Relaxed structures from a DFT study of these cases:
- a Si dangling bond (backed by three C) near the interface of SiO2 on the polar faces of 4H-SiC (model 2)
- a Si dangling bond (backed by three C) with added H near the interface of SiO2 on the polar faces of 4H-SiC (model 2)

They can include metastable forms and reference structures, such as a clean host or a free molecule. Learned potentials proposed many of the starting structures, and made any amorphous part.

A periodic cell (C91H9O62Si119, net moment 1 μB), relaxed in HSE06:
281
Lattice="11.0972 0 0 -0.4268 11.089 0 -0.5752 0.4311 25.8088" pbc="T T T"
C 1.589 0.627 0.691
C 9.682 1.322 0.67
C 3.689 2.874 0.714
C 8.818 4.263 0.743
C 5.821 5.075 0.706
C 2.793 5.807 0.732
C 7.074 10.179 0.675
C 4.122 10.987 0.691
C 6.686 2.069 0.781
C 0.703 3.566 0.815
C -0.185 6.512 0.785
C 7.957 7.258 0.781
C 4.964 8.001 0.765
C 1.961 8.743 0.784
C 10.1 9.48 0.784
Si 3.268 1.139 1.348
Si 5.402 3.319 1.331
Si 3.683 9.234 1.32
Si 0.708 9.995 1.349
Si 8.807 10.701 1.306
Si 6.255 0.355 1.36
Si 0.284 1.83 1.355
Si 8.396 2.546 1.355
Si 2.403 4.078 1.388
Si 10.507 4.783 1.41
Si 7.548 5.529 1.353
Si 4.513 6.294 1.353
Si 1.527 7.029 1.391
Si 9.653 7.762 1.384
Si 6.664 8.467 1.377
C 6.249 0.355 3.246
C 3.267 1.116 3.24
C 0.273 1.835 3.247
C 8.391 2.567 3.246
C 5.399 3.332 3.229
C 7.529 5.528 3.248
C 4.532 6.277 3.244
C 3.687 9.253 3.224
C 0.698 9.994 3.241
C 8.79 10.71 3.216
C 2.406 4.063 3.266
C 10.511 4.793 3.282
C 1.546 7.022 3.27
C 9.658 7.759 3.267
C 6.672 8.49 3.262
Si 1.556 0.616 3.877
Si 9.663 1.338 3.866
Si 6.676 2.089 3.861
Si 3.694 2.838 3.877
Si 0.698 3.562 3.891
Si 8.803 4.293 3.882
Si 5.818 5.048 3.869
Si 2.831 5.786 3.879
Si -0.162 6.526 3.884
Si 7.953 7.258 3.878
Si 4.957 8.008 3.863
Si 1.977 8.762 3.86
Si 10.087 9.489 3.862
Si 7.098 10.216 3.87
Si 4.112 10.966 3.867
C 6.67 2.095 5.749
C 4.954 8.002 5.748
C 1.979 8.77 5.737
C 10.092 9.489 5.749
C 1.554 0.621 5.766
C 9.667 1.348 5.752
C 3.69 2.829 5.768
C 0.7 3.568 5.777
C 8.803 4.293 5.765
C 5.818 5.041 5.755
C 2.843 5.77 5.75
C -0.171 6.519 5.753
C 7.952 7.256 5.758
C 7.101 10.226 5.751
C 4.11 10.969 5.753
Si 10.942 0.119 6.393
Si 7.957 0.871 6.371
Si 4.97 1.6 6.395
Si 1.98 2.341 6.406
Si 10.09 3.071 6.4
Si 7.096 3.815 6.397
Si 4.115 4.554 6.4
Si 1.129 5.307 6.406
Si 9.236 6.017 6.381
Si 6.238 6.767 6.373
Si 3.232 7.507 6.372
Si 0.278 8.244 6.387
Si 8.387 8.99 6.367
Si 5.386 9.729 6.367
Si 2.404 10.478 6.392
H 1.554 7.022 7.203
C 8.384 8.99 8.248
C 5.385 9.728 8.25
C 7.958 0.887 8.253
C 4.97 1.602 8.294
C 1.98 2.338 8.303
C 10.09 3.073 8.299
C 7.095 3.821 8.297
C 4.109 4.557 8.3
C 1.126 5.284 8.319
C 9.253 6.009 8.262
C 6.242 6.763 8.258
C 3.233 7.505 8.267
C 0.263 8.255 8.297
C 2.401 10.475 8.29
C -0.587 11.21 8.292
Si 7.976 7.243 8.832
Si 4.942 7.991 8.842
Si 7.105 10.249 8.823
Si 1.545 0.615 8.923
Si 9.658 1.354 8.92
Si 6.678 2.097 8.921
Si 3.689 2.832 8.928
Si 0.696 3.56 8.938
Si 8.807 4.301 8.923
Si 5.813 5.051 8.925
Si 2.833 5.785 8.946
Si -0.158 6.523 8.934
Si 1.974 8.752 8.92
Si 10.075 9.485 8.909
Si 4.116 10.959 8.901
C 7.984 7.233 10.677
C 4.922 7.975 10.693
C 7.109 10.255 10.666
C 1.54 0.617 10.816
C 9.657 1.351 10.819
C 6.683 2.093 10.823
C 3.688 2.834 10.819
C 0.695 3.571 10.831
C 8.802 4.305 10.82
C 5.808 5.048 10.829
C 2.828 5.796 10.849
C -0.152 6.53 10.831
C 1.982 8.75 10.804
C 10.081 9.476 10.801
C 4.122 10.955 10.788
Si 6.671 8.49 11.099
Si 6.271 0.346 11.401
Si 3.261 1.098 11.419
Si 7.521 5.564 11.416
Si 9.636 7.748 11.424
Si 3.708 9.218 11.407
Si 0.698 9.971 11.435
Si 8.783 10.7 11.403
Si 0.258 1.853 11.47
Si 8.389 2.581 11.481
Si 5.397 3.313 11.47
Si 2.405 4.065 11.471
Si 10.505 4.805 11.455
Si 4.537 6.292 11.474
Si 1.555 7.046 11.481
C 6.666 8.479 12.822
C 6.3 0.314 13.307
C 3.27 1.083 13.299
C 10.492 4.82 13.343
C 7.504 5.599 13.311
C 3.756 9.21 13.308
C 0.702 9.967 13.328
C 8.762 10.664 13.298
C 0.243 1.864 13.391
C 8.402 2.583 13.42
C 5.404 3.289 13.392
C 2.409 4.07 13.37
C 1.552 7.087 13.399
C 9.603 7.747 13.353
C 4.545 6.304 13.454
Si 7.774 7.431 13.839
Si 7.043 9.973 13.82
Si 4.164 10.945 13.84
Si 1.544 0.616 13.913
Si 5.205 8.069 13.861
Si 10.071 9.46 13.876
Si 9.647 1.264 14.001
Si 6.702 2.024 13.982
Si 3.673 2.794 13.954
Si 0.678 3.611 13.994
Si 8.775 4.373 13.963
Si 5.839 5.043 13.956
Si 2.798 5.814 14.034
Si -0.182 6.55 13.957
Si 2.051 8.832 14.012
C 6.68 8.505 15.133
H 1.518 0.613 15.379
O 9.973 9.44 15.507
O 4.263 10.882 15.467
O 9.72 0.914 15.629
O 6.769 1.884 15.61
O 3.592 2.662 15.577
O 0.683 3.88 15.635
O 8.612 4.535 15.601
O 6.012 5.05 15.59
O -0.057 6.422 15.592
O 2.241 9.22 15.646
O 2.496 5.761 15.673
H 6.697 8.518 16.217
Si 1.004 5.371 16.256
Si 7.316 4.833 16.534
Si 3.19 10.257 16.5
Si 9.594 10.639 16.495
Si 3.576 2.018 17.049
O 2.934 0.51 17.145
Si 6.594 2.123 17.197
O 8.329 10.227 17.442
O 7.036 3.624 17.539
O 7.526 6.081 17.513
O -0.252 10.815 17.494
O 5.071 1.893 17.622
O 4.05 9.528 17.646
O 0.832 5.481 17.853
O 2.786 3.065 17.997
O 7.516 1.24 18.146
O 5.805 7.719 18.476
Si 7.927 11.118 18.746
O 0.759 1.819 18.889
Si 6.915 6.633 18.895
Si 4.505 8.584 18.852
Si 0.167 0.366 18.968
O 3.298 7.563 19.089
Si 1.945 2.769 19.345
O 9.729 0.473 19.465
Si 0.563 5.406 19.45
O 8.117 7.43 19.589
O 6.349 5.491 19.925
O 10.131 5.755 19.877
O -0.499 8.34 19.939
O 7.061 10.414 19.899
O 1.119 3.996 19.963
O 0.656 10.633 20.018
O 4.772 9.363 20.248
O 3.797 5.262 20.311
O 1.427 6.441 20.332
Si 9.515 7.196 20.32
O 5.322 0.824 20.391
O 2.938 2.118 20.429
Si 3.003 6.66 20.377
Si 5.706 10.577 20.759
Si 5.236 4.85 20.922
Si 0.183 9.42 20.944
Si 4.36 1.87 21.14
O 5.225 3.245 21.109
O 3.487 7.407 21.72
O 1.385 8.858 21.84
O 9.182 7.424 21.896
O 10.121 9.877 21.983
O 6.041 10.616 22.348
O 5.381 5.44 22.43
O 3.992 1.216 22.58
Si 2.693 8.426 22.668
Si 9.337 8.749 22.822
O 3.53 9.733 23.099
O 7.991 9.375 23.409
Si 7.005 10.633 23.646
Si 3.092 11.191 23.642
O 8.162 0.983 23.78
Si 5.504 4.715 23.862
O 1.48 11.076 23.881
O 7.016 4.203 23.977
O -0.415 1.163 24.102
O 1.9 2.504 24.149
O 4.58 3.385 24.058
O 2.702 4.945 24.082
O 2.439 7.637 24.051
O 10.216 8.299 24.102
O 9.35 3.371 24.219
O 8.963 6.007 24.23
O 0.449 6.029 24.253
Si 1.095 1.173 24.642
Si 9.285 1.801 24.612
Si 3.073 3.48 24.678
Si 8.386 4.581 24.711
Si 1.99 6.234 24.706
Si 10.253 6.829 24.767
O 4.146 0.538 25.072
O 5.225 5.771 25.076
O 6.259 10.383 25.061
H 6.105 2.451 25.498
H 0.123 4.019 25.53
H 7.362 7.712 25.495
H 4.424 8.42 25.48
H 1.353 9.159 25.501
H 9.552 9.863 25.503

A periodic cell (C91H9O62Si119, net moment 1 μB), relaxed in HSE06:
281
Lattice="11.0972 0 0 -0.4268 11.089 0 -0.5752 0.4311 25.8088" pbc="T T T"
C 1.591 0.625 0.677
C 9.677 1.322 0.656
C 3.693 2.869 0.695
C 8.811 4.263 0.721
C 5.822 5.074 0.693
C 2.795 5.806 0.715
C 7.074 10.18 0.674
C 4.122 10.987 0.689
C 6.684 2.068 0.775
C 0.701 3.564 0.798
C -0.188 6.514 0.767
C 7.951 7.258 0.767
C 4.963 8.006 0.754
C 1.963 8.751 0.764
C 10.101 9.486 0.772
Si 3.268 1.14 1.34
Si 0.281 1.823 1.334
Si 8.395 2.547 1.345
Si 5.402 3.319 1.323
Si 7.546 5.529 1.343
Si 4.519 6.296 1.332
Si 3.681 9.236 1.317
Si 0.709 9.996 1.342
Si 8.806 10.703 1.301
Si 6.254 0.356 1.358
Si 2.407 4.073 1.364
Si 10.499 4.782 1.385
Si 1.528 7.038 1.363
Si 9.646 7.767 1.361
Si 6.662 8.468 1.372
C 6.247 0.355 3.246
C 3.266 1.115 3.235
C 0.269 1.821 3.218
C 8.389 2.567 3.239
C 5.4 3.331 3.224
C 2.419 4.053 3.236
C 7.527 5.529 3.241
C 4.542 6.281 3.218
C 1.549 7.041 3.236
C 9.647 7.768 3.239
C 3.685 9.253 3.224
C 0.698 9.993 3.239
C 8.788 10.712 3.212
C 10.493 4.791 3.251
C 6.669 8.492 3.259
Si 0.696 3.557 3.836
Si 2.832 5.791 3.833
Si -0.165 6.533 3.836
Si 1.554 0.617 3.87
Si 9.663 1.34 3.859
Si 6.676 2.09 3.858
Si 3.695 2.837 3.868
Si 8.8 4.293 3.872
Si 5.815 5.05 3.861
Si 7.953 7.259 3.87
Si 4.956 8.006 3.857
Si 1.975 8.76 3.858
Si 10.084 9.49 3.853
Si 7.097 10.216 3.868
Si 4.111 10.966 3.866
C 9.664 1.349 5.75
C 6.668 2.097 5.749
C 0.684 3.508 5.736
Si 1.119 5.29 5.728
C 2.882 5.798 5.726
C -0.195 6.566 5.728
C 4.953 8.003 5.747
C 10.09 9.491 5.746
C 1.554 0.616 5.764
C 3.685 2.835 5.767
C 8.807 4.298 5.763
C 5.816 5.043 5.753
C 7.953 7.256 5.756
C 1.972 8.747 5.753
C 7.1 10.226 5.751
C 4.106 10.969 5.754
Si 10.94 0.121 6.392
Si 7.955 0.871 6.371
Si 4.966 1.602 6.396
Si 1.981 2.335 6.408
Si 10.086 3.069 6.402
Si 7.096 3.818 6.397
Si 4.112 4.559 6.405
Si 9.239 6.021 6.386
Si 6.239 6.768 6.372
Si 3.243 7.51 6.38
Si 0.266 8.256 6.391
Si 8.385 8.989 6.367
Si 5.385 9.731 6.367
Si 2.401 10.47 6.394
H 1.188 5.293 7.505
C 8.385 8.99 8.25
C 7.958 0.887 8.255
C 4.968 1.604 8.297
C 1.977 2.342 8.311
C 10.097 3.076 8.307
C 7.097 3.823 8.301
C 4.104 4.564 8.311
C 9.262 6.012 8.271
C 6.243 6.764 8.261
C 3.227 7.497 8.265
C 0.267 8.246 8.293
C 5.384 9.728 8.252
C 2.399 10.47 8.293
C -0.587 11.208 8.294
C 1.133 5.292 8.585
Si 7.976 7.244 8.838
Si 4.935 7.989 8.846
Si 7.105 10.248 8.827
Si 1.544 0.612 8.928
Si 9.659 1.353 8.925
Si 6.678 2.099 8.924
Si 3.687 2.836 8.936
Si 8.81 4.304 8.931
Si 5.815 5.054 8.932
Si 1.973 8.741 8.917
Si 10.081 9.479 8.91
Si 4.115 10.959 8.904
Si 0.692 3.534 9.003
Si 2.866 5.803 9.014
Si -0.174 6.549 8.99
C 7.985 7.235 10.686
C 4.923 7.975 10.699
C 7.109 10.255 10.671
C 1.539 0.615 10.824
C 9.658 1.35 10.828
C 6.684 2.095 10.827
C 3.688 2.836 10.829
C 8.804 4.306 10.831
C 5.81 5.051 10.84
C 1.982 8.746 10.808
C 10.082 9.474 10.806
C 4.121 10.955 10.793
C 0.693 3.556 10.881
C 2.847 5.803 10.902
C -0.161 6.543 10.876
Si 6.67 8.491 11.108
Si 6.271 0.347 11.406
Si 3.26 1.098 11.427
Si 7.524 5.565 11.427
Si 3.708 9.218 11.413
Si 0.699 9.968 11.441
Si 8.783 10.7 11.409
Si 0.256 1.843 11.499
Si 8.39 2.58 11.489
Si 5.399 3.314 11.479
Si 2.409 4.064 11.498
Si 10.504 4.805 11.48
Si 4.55 6.297 11.506
Si 1.557 7.051 11.508
Si 9.628 7.755 11.45
C 6.666 8.479 12.832
C 6.3 0.316 13.312
C 3.27 1.084 13.307
C 7.506 5.6 13.325
C 3.756 9.21 13.316
C 0.702 9.965 13.336
C 8.762 10.664 13.305
C 0.242 1.857 13.416
C 8.401 2.583 13.428
C 5.404 3.29 13.4
C 2.411 4.069 13.393
C 10.493 4.82 13.364
C 1.553 7.089 13.423
C 9.598 7.75 13.376
C 4.553 6.307 13.48
Si 7.044 9.975 13.827
Si 4.164 10.946 13.846
Si 1.547 0.611 13.927
Si 7.772 7.434 13.855
Si 5.206 8.074 13.876
Si 10.071 9.462 13.888
Si 9.643 1.262 14.015
Si 6.701 2.024 13.99
Si 3.674 2.793 13.967
Si 0.678 3.608 14.014
Si 8.776 4.372 13.975
Si 5.842 5.042 13.972
Si -0.183 6.552 13.977
Si 2.052 8.834 14.025
Si 2.801 5.815 14.055
C 6.679 8.513 15.144
H 1.527 0.601 15.393
O 9.979 9.444 15.518
O 4.262 10.887 15.474
O 9.705 0.912 15.643
O 6.766 1.886 15.619
O 3.595 2.659 15.589
O 8.617 4.527 15.613
O 6.017 5.036 15.605
O -0.057 6.421 15.612
O 0.684 3.878 15.654
O 2.497 5.761 15.694
O 2.242 9.224 15.658
H 6.695 8.53 16.227
Si 1.004 5.369 16.273
Si 7.323 4.825 16.547
Si 3.192 10.261 16.509
Si 9.591 10.639 16.507
Si 3.577 2.021 17.062
O 2.938 0.511 17.16
Si 6.596 2.12 17.207
O 7.532 6.08 17.515
O 8.333 10.217 17.456
O -0.252 10.826 17.499
O 5.072 1.901 17.635
O 7.049 3.617 17.556
O 4.058 9.531 17.648
O 0.832 5.477 17.869
O 2.783 3.067 18.007
O 7.512 1.227 18.151
O 5.805 7.716 18.476
Si 7.927 11.11 18.756
O 0.751 1.828 18.899
Si 6.917 6.634 18.895
Si 4.506 8.581 18.852
Si 0.166 0.372 18.974
O 3.295 7.563 19.084
Si 1.943 2.772 19.356
O 9.728 0.472 19.473
Si 0.562 5.405 19.465
O 8.119 7.434 19.585
O 6.353 5.489 19.921
O 10.13 5.756 19.888
O -0.497 8.341 19.937
O 7.064 10.406 19.908
O 1.122 3.997 19.983
O 0.66 10.636 20.017
O 4.771 9.358 20.249
O 3.798 5.261 20.3
O 1.428 6.444 20.341
Si 9.515 7.2 20.32
O 5.324 0.82 20.388
O 2.938 2.112 20.433
Si 3.005 6.66 20.373
Si 5.704 10.572 20.762
Si 5.236 4.848 20.913
Si 0.187 9.422 20.941
Si 4.362 1.867 21.138
O 5.226 3.243 21.099
O 3.494 7.407 21.713
O 1.391 8.858 21.834
O 9.177 7.431 21.893
O 10.125 9.881 21.978
O 6.035 10.612 22.35
O 5.378 5.44 22.419
O 3.998 1.212 22.578
Si 2.698 8.425 22.66
Si 9.338 8.756 22.817
O 3.534 9.73 23.096
O 7.994 9.382 23.409
Si 7.004 10.636 23.643
Si 3.095 11.188 23.637
O 8.159 0.987 23.765
Si 5.507 4.708 23.847
O 7.019 4.195 23.95
O 1.481 11.074 23.867
O 4.583 3.38 24.041
O 2.441 7.633 24.04
O -0.416 1.16 24.092
O 1.9 2.501 24.134
O 2.704 4.94 24.068
O 10.22 8.3 24.093
O 9.354 3.371 24.206
O 0.449 6.027 24.237
O 8.962 6.006 24.213
Si 1.096 1.17 24.629
Si 9.284 1.802 24.599
Si 3.076 3.474 24.661
Si 8.384 4.579 24.691
Si 1.99 6.23 24.691
Si 10.253 6.827 24.75
O 4.143 0.534 25.069
O 5.234 5.762 25.063
O 6.26 10.39 25.059
H 6.102 2.447 25.492
H 0.122 4.015 25.513
H 7.343 7.709 25.48
H 4.424 8.439 25.469
H 1.361 9.185 25.48
H 9.556 9.882 25.49

A periodic cell (C91H9O62Si119, charge -1), relaxed in HSE06:
281
Lattice="11.0972 0 0 -0.4268 11.089 0 -0.5752 0.4311 25.8088" pbc="T T T"
C 1.589 0.628 0.69
C 9.681 1.321 0.672
C 3.69 2.873 0.713
C 8.815 4.262 0.74
C 5.82 5.075 0.709
C 2.793 5.806 0.732
C 7.074 10.178 0.682
C 4.122 10.986 0.693
C 6.685 2.068 0.782
C 0.702 3.565 0.808
C -0.188 6.512 0.783
C 7.954 7.258 0.78
C 4.964 8.001 0.761
C 1.96 8.744 0.783
C 10.098 9.481 0.779
Si 5.402 3.319 1.338
Si 3.683 9.233 1.324
Si 8.807 10.699 1.318
Si 6.254 0.354 1.367
Si 3.268 1.138 1.353
Si 0.284 1.831 1.363
Si 8.395 2.545 1.361
Si 2.4 4.076 1.391
Si 10.507 4.779 1.411
Si 7.547 5.53 1.359
Si 4.515 6.296 1.357
Si 1.525 7.03 1.397
Si 9.649 7.764 1.385
Si 6.66 8.466 1.387
Si 0.704 9.995 1.353
C 6.249 0.354 3.249
C 3.267 1.115 3.24
C 8.39 2.565 3.248
C 5.399 3.331 3.232
C 7.53 5.527 3.249
C 4.534 6.278 3.239
C 3.688 9.253 3.219
C 0.694 9.997 3.237
C 8.792 10.708 3.222
C 0.273 1.839 3.25
C 2.405 4.06 3.261
C 10.509 4.789 3.274
C 1.544 7.022 3.271
C 9.652 7.762 3.259
C 6.666 8.489 3.267
Si 1.554 0.617 3.884
Si 9.665 1.337 3.875
Si 6.676 2.087 3.867
Si 3.692 2.837 3.882
Si 0.699 3.57 3.911
Si 8.805 4.292 3.887
Si 5.817 5.05 3.874
Si 2.835 5.782 3.88
Si -0.174 6.524 3.882
Si 7.951 7.26 3.884
Si 4.949 8.005 3.884
Si 1.976 8.769 3.862
Si 10.091 9.484 3.883
Si 7.099 10.213 3.879
Si 4.112 10.962 3.873
C 2.869 5.744 5.726
C -0.217 6.508 5.723
C 1.985 8.805 5.714
C 1.552 0.632 5.769
C 9.671 1.348 5.758
C 6.67 2.092 5.752
C 3.693 2.822 5.769
C 0.707 3.599 5.79
C 8.799 4.286 5.767
C 5.824 5.038 5.758
C 7.938 7.256 5.762
C 4.924 7.994 5.761
C 10.11 9.47 5.763
C 7.101 10.222 5.757
C 4.115 10.97 5.756
Si 7.96 0.867 6.372
Si 4.97 1.596 6.394
Si 1.972 2.358 6.404
Si 10.106 3.08 6.399
Si 7.099 3.812 6.397
Si 4.118 4.549 6.391
Si 1.147 5.408 6.433
Si 9.225 6.016 6.372
Si 6.22 6.775 6.373
Si 3.141 7.481 6.404
Si 0.343 8.174 6.415
Si 8.401 8.987 6.367
Si 5.378 9.713 6.368
Si 2.404 10.484 6.384
Si 10.518 11.193 6.392
H 1.53 7.014 7
C 7.959 0.886 8.256
C 4.971 1.601 8.296
C 1.981 2.337 8.306
C 10.091 3.073 8.303
C 7.096 3.82 8.299
C 4.11 4.557 8.298
C 1.123 5.275 8.336
C 9.253 6.009 8.26
C 6.244 6.763 8.262
C 3.251 7.51 8.285
C 0.253 8.264 8.316
C 8.383 8.99 8.252
C 5.387 9.729 8.255
C 2.401 10.474 8.288
C -0.587 11.211 8.295
Si 7.977 7.241 8.828
Si 4.941 7.99 8.846
Si 7.105 10.247 8.821
Si 1.546 0.613 8.917
Si 9.661 1.355 8.916
Si 6.679 2.097 8.917
Si 3.688 2.835 8.922
Si 0.699 3.563 8.938
Si 8.81 4.304 8.917
Si 5.812 5.052 8.919
Si 2.828 5.793 8.937
Si -0.15 6.526 8.927
Si 1.973 8.742 8.912
Si 10.077 9.484 8.91
Si 4.114 10.956 8.896
C 7.986 7.234 10.679
C 4.93 7.978 10.702
C 7.111 10.255 10.669
C 1.54 0.616 10.818
C 9.658 1.351 10.822
C 6.684 2.094 10.824
C 3.689 2.834 10.82
C 0.696 3.568 10.838
C 8.803 4.306 10.822
C 5.809 5.048 10.83
C -0.152 6.53 10.835
C 1.984 8.751 10.807
C 10.079 9.479 10.809
C 4.122 10.955 10.79
C 2.83 5.795 10.852
Si 6.675 8.491 11.102
Si 6.271 0.346 11.397
Si 3.261 1.098 11.415
Si 7.523 5.565 11.412
Si 9.638 7.748 11.421
Si 3.709 9.217 11.404
Si 0.699 9.97 11.432
Si 8.784 10.701 11.404
Si 0.26 1.853 11.469
Si 8.391 2.582 11.477
Si 5.398 3.314 11.465
Si 2.405 4.066 11.468
Si 10.508 4.805 11.453
Si 4.538 6.293 11.469
Si 1.557 7.046 11.476
C 6.672 8.482 12.827
C 6.301 0.315 13.308
C 3.271 1.084 13.299
C 10.494 4.821 13.346
C 7.506 5.6 13.313
C 3.758 9.211 13.312
C 0.704 9.967 13.331
C 8.763 10.666 13.304
C 0.244 1.863 13.396
C 8.402 2.584 13.422
C 5.405 3.29 13.392
C 2.411 4.07 13.372
C 1.554 7.087 13.402
C 9.604 7.748 13.358
C 4.548 6.305 13.457
Si 7.777 7.432 13.84
Si 7.045 9.975 13.822
Si 4.165 10.946 13.837
Si 1.546 0.615 13.911
Si 3.673 2.794 13.949
Si 5.207 8.07 13.86
Si 10.073 9.461 13.874
Si 9.648 1.265 14.001
Si 6.702 2.024 13.977
Si 0.679 3.61 13.992
Si 8.777 4.374 13.96
Si 5.839 5.043 13.953
Si 2.8 5.815 14.031
Si -0.18 6.551 13.955
Si 2.053 8.832 14.009
C 6.68 8.506 15.136
H 1.523 0.612 15.378
O 9.978 9.443 15.51
O 4.262 10.888 15.468
O 9.719 0.918 15.635
O 6.768 1.885 15.611
O 3.594 2.662 15.577
O 0.685 3.879 15.637
O 8.614 4.533 15.602
O 6.011 5.045 15.591
O -0.055 6.422 15.594
O 2.5 5.761 15.675
O 2.243 9.219 15.65
H 6.695 8.518 16.22
Si 1.007 5.371 16.25
Si 7.317 4.83 16.529
Si 3.19 10.258 16.497
Si 9.594 10.642 16.493
Si 3.577 2.017 17.045
O 2.937 0.509 17.151
Si 6.593 2.124 17.194
O 8.332 10.228 17.446
O 7.04 3.623 17.541
O 7.524 6.078 17.512
O -0.254 10.819 17.498
O 5.07 1.899 17.625
O 4.054 9.533 17.645
O 0.835 5.48 17.851
O 2.784 3.062 17.996
O 7.512 1.24 18.147
O 5.804 7.718 18.48
Si 7.925 11.119 18.745
Si 4.507 8.588 18.85
O 0.754 1.821 18.898
Si 6.915 6.631 18.893
Si 0.164 0.368 18.97
O 3.297 7.568 19.086
Si 1.947 2.769 19.345
Si 0.567 5.407 19.446
O 9.725 0.477 19.467
O 8.12 7.428 19.582
O 6.351 5.492 19.927
O 10.134 5.755 19.874
O -0.498 8.34 19.937
O 7.062 10.415 19.899
O 1.125 3.999 19.964
O 0.652 10.634 20.021
O 4.774 9.366 20.247
O 3.799 5.266 20.307
O 1.428 6.444 20.328
Si 9.516 7.195 20.317
O 5.325 0.826 20.39
O 2.939 2.116 20.428
Si 3.004 6.665 20.375
Si 5.707 10.579 20.763
Si 5.235 4.852 20.924
Si 0.18 9.418 20.946
Si 4.36 1.87 21.142
O 5.223 3.247 21.103
O 3.488 7.412 21.715
O 1.384 8.854 21.837
O 9.179 7.421 21.89
O 10.116 9.872 21.98
O 6.041 10.619 22.349
O 5.377 5.441 22.43
O 3.992 1.213 22.577
Si 2.692 8.425 22.67
Si 9.334 8.744 22.823
O 3.526 9.736 23.093
O 7.984 9.369 23.4
Si 3.089 11.192 23.645
Si 7.006 10.633 23.651
O 8.17 0.979 23.774
Si 5.504 4.713 23.864
O 1.477 11.079 23.876
O 4.578 3.385 24.049
O 7.017 4.205 23.965
O 2.441 7.633 24.047
O -0.413 1.167 24.099
O 1.905 2.503 24.144
O 2.7 4.944 24.081
O 10.214 8.294 24.097
O 9.344 3.367 24.215
O 0.45 6.033 24.247
O 8.966 6.002 24.224
Si 1.095 1.175 24.648
Si 9.287 1.8 24.619
Si 3.073 3.48 24.682
Si 8.384 4.579 24.713
Si 1.989 6.233 24.712
Si 10.253 6.825 24.772
O 4.145 0.535 25.071
O 5.226 5.767 25.076
O 6.264 10.386 25.063
H 6.104 2.449 25.499
H 0.123 4.013 25.523
H 7.352 7.712 25.494
H 4.428 8.421 25.477
H 1.35 9.16 25.5
H 9.547 9.871 25.497
